Relaxed structures: I4/mmm ZrAl3(001) on I4mm BaSrTi2O6(110) [perovskite (100)]

2 cells of ZrAl3(001) on 1 of BaSrTi2O6(110), with [110] along [1-11]; the film is strained by −0.8% and −1.3% in the plane and +0.7% along its normal. The learned potential PET-MAD placed the film on the substrate, for up to three pairs of terminations. DFT then relaxed up to 6 Å on each side of the interface, with the rest of the substrate held and the rest of the film rigid, and the same atoms of each slab alone.

The interface (24 Al, 5 Ba, 30 O, 5 Sr, 10 Ti and 8 Zr atoms), relaxed in r2SCAN+rVV10:
82
Lattice="5.5915 0 0 -0.0288 5.5914 0 0 0 48" pbc="T T F"
O 2.719 0.034 6.677
Ba 2.768 2.816 6.667
O 5.54 2.867 6.677
Sr 0 0.008 6.952
Ti 2.793 0.007 8.574
O 4.146 1.434 8.586
O 1.347 1.451 8.602
Ti -0.013 2.805 8.574
O 1.335 4.23 8.618
O 4.117 4.235 8.599
Ba 5.572 0.024 10.632
O 2.752 0.059 10.604
Sr 2.778 2.807 10.627
O 5.513 2.838 10.605
O 1.331 1.457 12.561
O 4.134 1.45 12.556
Ti -0.013 2.795 12.561
O 1.324 4.246 12.566
O 4.112 4.253 12.561
Ti 2.768 5.59 12.561
O 2.739 0.049 14.532
Sr 5.584 0.007 14.532
Ba 2.758 2.819 14.532
O 5.528 2.852 14.532
O 1.331 1.457 16.504
O 4.134 1.45 16.509
Ti -0.013 2.795 16.504
O 1.324 4.246 16.499
O 4.112 4.253 16.504
Ti 2.768 5.59 16.504
Ba 5.568 0.024 18.476
O 2.747 0.056 18.476
Sr 2.774 2.803 18.476
O 5.521 2.845 18.476
Ti 2.763 0.031 20.414
Ti 5.546 2.828 20.414
O 1.349 1.439 20.476
O 4.149 1.435 20.479
O 1.333 4.236 20.48
O 4.131 4.235 20.476
Sr 5.555 0.036 22.335
Ba 2.745 2.833 22.409
O 2.757 0.038 22.453
O 5.539 2.835 22.453
Ti 2.759 0.037 24.346
Ti 5.54 2.833 24.347
O 1.341 1.424 24.508
O 4.155 1.429 24.516
O 1.333 4.237 24.517
O 4.146 4.244 24.508
Al 1.351 1.433 26.411
Al 4.149 1.436 26.419
Al 1.339 4.231 26.419
Al 4.138 4.233 26.411
Zr 5.554 0.038 28.527
Zr 2.744 2.833 28.526
Al 2.759 0.038 28.552
Al 5.54 2.833 28.552
Al 1.354 1.436 30.646
Al 4.149 1.436 30.647
Al 1.339 4.231 30.647
Al 4.135 4.231 30.646
Zr 5.555 0.038 32.719
Zr 2.745 2.833 32.719
Al 2.758 0.038 32.82
Al 5.54 2.834 32.82
Al 1.356 1.438 34.98
Al 4.149 1.436 34.981
Al 1.339 4.232 34.981
Al 4.137 4.234 34.98
Al 5.555 0.038 37.087
Al 2.745 2.833 37.087
Zr 2.76 0.037 37.248
Zr 5.542 2.833 37.248
Al 1.353 1.438 39.276
Al 4.149 1.437 39.274
Al 1.339 4.233 39.274
Al 4.134 4.234 39.276
Zr 2.754 0.038 41.239
Zr 5.536 2.834 41.239
Al 5.548 0.041 41.398
Al 2.738 2.836 41.398

The strained slab of I4/mmm ZrAl3(001) alone (24 Al and 8 Zr atoms), relaxed in r2SCAN+rVV10:
32
Lattice="5.5915 0 0 -0.0288 5.5914 0 0 0 28" pbc="T T F"
Al 1.365 1.431 6.541
Al 4.161 1.431 6.543
Al 1.351 4.226 6.543
Al 4.147 4.227 6.541
Al 2.771 0.033 8.641
Al 5.552 2.829 8.641
Zr 5.566 0.033 8.695
Zr 2.756 2.829 8.695
Al 1.365 1.431 10.764
Al 4.161 1.431 10.765
Al 1.351 4.226 10.765
Al 4.147 4.226 10.764
Zr 5.566 0.033 12.812
Zr 2.756 2.829 12.812
Al 2.769 0.033 12.913
Al 5.551 2.829 12.913
Al 1.367 1.433 15.073
Al 4.16 1.431 15.074
Al 1.35 4.227 15.074
Al 4.148 4.229 15.073
Al 5.566 0.033 17.18
Al 2.756 2.829 17.18
Zr 2.772 0.032 17.341
Zr 5.553 2.828 17.341
Al 1.364 1.434 19.369
Al 4.161 1.433 19.367
Al 1.351 4.228 19.367
Al 4.145 4.229 19.369
Zr 2.766 0.033 21.332
Zr 5.547 2.829 21.332
Al 5.559 0.036 21.49
Al 2.749 2.832 21.49

The interface (24 Al, 5 Ba, 30 O, 5 Sr, 10 Ti and 8 Zr atoms), relaxed in r2SCAN+rVV10:
82
Lattice="5.5915 0 0 -0.0288 5.5914 0 0 0 48" pbc="T T F"
O 2.719 0.034 6.568
Ba 2.768 2.816 6.558
O 5.54 2.867 6.568
Sr 0 0.008 6.843
Ti 2.793 0.007 8.466
O 4.146 1.434 8.477
O 1.347 1.451 8.493
Ti -0.013 2.805 8.465
O 1.335 4.23 8.509
O 4.117 4.235 8.491
Ba 5.572 0.024 10.523
O 2.752 0.059 10.496
Sr 2.778 2.807 10.518
O 5.513 2.838 10.496
O 4.134 1.45 12.447
O 1.331 1.457 12.452
Ti -0.013 2.795 12.452
O 1.324 4.246 12.457
O 4.112 4.253 12.452
Ti 2.768 5.59 12.452
O 2.739 0.049 14.424
Sr 5.584 0.007 14.424
Ba 2.758 2.819 14.424
O 5.528 2.852 14.424
O 1.331 1.457 16.395
O 4.134 1.45 16.401
Ti -0.013 2.795 16.395
O 1.324 4.246 16.39
O 4.112 4.253 16.395
Ti 2.768 5.59 16.395
Ba 5.568 0.024 18.367
O 2.747 0.056 18.367
Sr 2.774 2.803 18.367
O 5.521 2.845 18.367
Ti 2.784 0.004 20.316
O 1.34 1.464 20.341
Ti 5.567 2.8 20.316
O 4.109 4.247 20.342
O 4.141 1.447 20.353
O 1.321 4.253 20.361
O 2.75 0.045 22.311
Sr 5.561 0.027 22.3
Ba 2.746 2.829 22.319
O 5.533 2.844 22.311
Ti 2.756 0.037 24.227
Ti 5.538 2.832 24.227
O 1.304 1.394 24.257
O 4.175 4.279 24.258
O 4.129 1.454 24.405
O 1.35 4.219 24.404
Al 1.337 1.422 26.233
Al 4.145 4.244 26.233
Zr 4.13 1.451 26.633
Zr 1.352 4.215 26.633
Al 5.551 0.037 28.631
Al 2.755 0.037 28.659
Al 2.741 2.833 28.656
Al 5.537 2.833 28.659
Zr 4.148 1.433 30.727
Zr 1.334 4.232 30.727
Al 1.352 1.436 30.81
Al 4.13 4.229 30.81
Al 2.757 0.038 32.975
Al 5.55 0.036 32.976
Al 2.74 2.832 32.976
Al 5.538 2.833 32.975
Al 4.143 1.434 35.138
Al 1.333 4.23 35.138
Zr 1.348 1.434 35.237
Zr 4.13 4.229 35.237
Al 2.75 0.037 37.274
Al 5.544 0.039 37.275
Al 2.734 2.835 37.275
Al 5.531 2.832 37.274
Zr 1.345 1.434 39.325
Zr 4.126 4.229 39.325
Al 4.139 1.434 39.414
Al 1.328 4.23 39.414
Al 2.749 0.038 41.539
Al 5.547 0.036 41.537
Al 2.737 2.832 41.537
Al 5.53 2.834 41.539

The strained slab of I4/mmm ZrAl3(001) alone (24 Al and 8 Zr atoms), relaxed in r2SCAN+rVV10:
32
Lattice="5.5915 0 0 -0.0288 5.5914 0 0 0 28" pbc="T T F"
Al 1.35 1.432 6.43
Al 4.131 4.228 6.43
Zr 4.145 1.432 6.642
Zr 1.335 4.228 6.642
Al 2.755 0.034 8.606
Al 5.551 0.034 8.604
Al 2.74 2.83 8.604
Al 5.536 2.83 8.606
Zr 4.146 1.432 10.661
Zr 1.335 4.228 10.661
Al 1.35 1.432 10.786
Al 4.131 4.228 10.786
Al 2.757 0.035 12.925
Al 5.55 0.034 12.925
Al 2.74 2.829 12.925
Al 5.538 2.831 12.925
Al 4.143 1.432 15.088
Al 1.333 4.228 15.088
Zr 1.348 1.431 15.187
Zr 4.129 4.227 15.187
Al 2.75 0.034 17.224
Al 5.544 0.037 17.225
Al 2.733 2.832 17.225
Al 5.531 2.83 17.224
Zr 1.345 1.431 19.274
Zr 4.126 4.227 19.274
Al 4.138 1.431 19.364
Al 1.328 4.227 19.364
Al 2.748 0.035 21.489
Al 5.546 0.033 21.487
Al 2.736 2.829 21.487
Al 5.53 2.831 21.489

The interface (24 Al, 5 Ba, 30 O, 5 Sr, 10 Ti and 8 Zr atoms), relaxed in r2SCAN+rVV10:
82
Lattice="5.5915 0 0 -0.0288 5.5914 0 0 0 50.4" pbc="T T F"
O 4.052 1.434 7.515
O 1.283 1.476 7.522
O 1.266 4.208 7.51
O 4.03 4.243 7.527
Ti 2.86 0.03 7.628
Ti 0.057 2.826 7.625
Sr 2.8 2.828 9.349
Ba 5.584 0.033 9.429
O 2.732 0.042 9.486
O 5.501 2.837 9.485
Ti 2.846 0.019 11.479
O 1.296 1.448 11.47
O 4.104 1.436 11.452
Ti 0.034 2.813 11.479
O 1.292 4.233 11.467
O 4.089 4.256 11.458
O 2.739 0.049 13.424
Sr 5.584 0.007 13.424
Ba 2.758 2.819 13.424
O 5.528 2.852 13.424
O 1.331 1.457 15.396
O 4.134 1.45 15.401
Ti -0.013 2.795 15.396
O 1.324 4.246 15.391
O 4.112 4.253 15.396
Ti 2.768 5.59 15.396
Ba 5.568 0.024 17.368
O 2.747 0.056 17.368
Sr 2.774 2.803 17.368
O 5.521 2.845 17.368
O 1.331 1.457 19.339
O 4.134 1.45 19.334
Ti -0.013 2.795 19.339
O 1.324 4.246 19.345
O 4.112 4.253 19.339
Ti 2.768 5.59 19.339
Sr 5.57 0.022 21.247
Ba 2.752 2.825 21.283
O 2.756 0.038 21.36
O 5.538 2.834 21.36
Ti 2.761 0.034 23.241
Ti 5.541 2.829 23.241
O 1.362 1.44 23.337
O 4.14 1.443 23.345
O 1.349 4.219 23.342
O 4.128 4.221 23.337
Sr 2.745 2.831 25.007
Ba 5.556 0.034 25.093
O 2.76 0.032 25.557
O 5.543 2.829 25.557
Zr 2.76 0.032 27.598
Zr 5.542 2.828 27.598
Al 5.556 0.032 28.248
Al 2.747 2.827 28.186
Al 1.359 1.433 30.03
Al 4.149 1.432 30.027
Al 1.345 4.222 30.027
Al 4.134 4.222 30.03
Zr 2.761 0.031 32.123
Zr 5.542 2.827 32.123
Al 5.557 0.031 32.237
Al 2.747 2.827 32.24
Al 1.355 1.429 34.371
Al 4.153 1.43 34.37
Al 1.343 4.226 34.37
Al 4.137 4.224 34.371
Al 2.758 0.031 36.533
Al 5.54 2.827 36.533
Zr 5.555 0.031 36.632
Zr 2.745 2.826 36.632
Al 1.349 1.431 38.67
Al 4.146 1.429 38.669
Al 1.336 4.225 38.669
Al 4.13 4.227 38.67
Zr 5.552 0.03 40.72
Zr 2.741 2.826 40.72
Al 2.754 0.031 40.809
Al 5.535 2.826 40.809
Al 1.352 1.428 42.932
Al 4.145 1.43 42.934
Al 1.335 4.226 42.934
Al 4.133 4.224 42.932
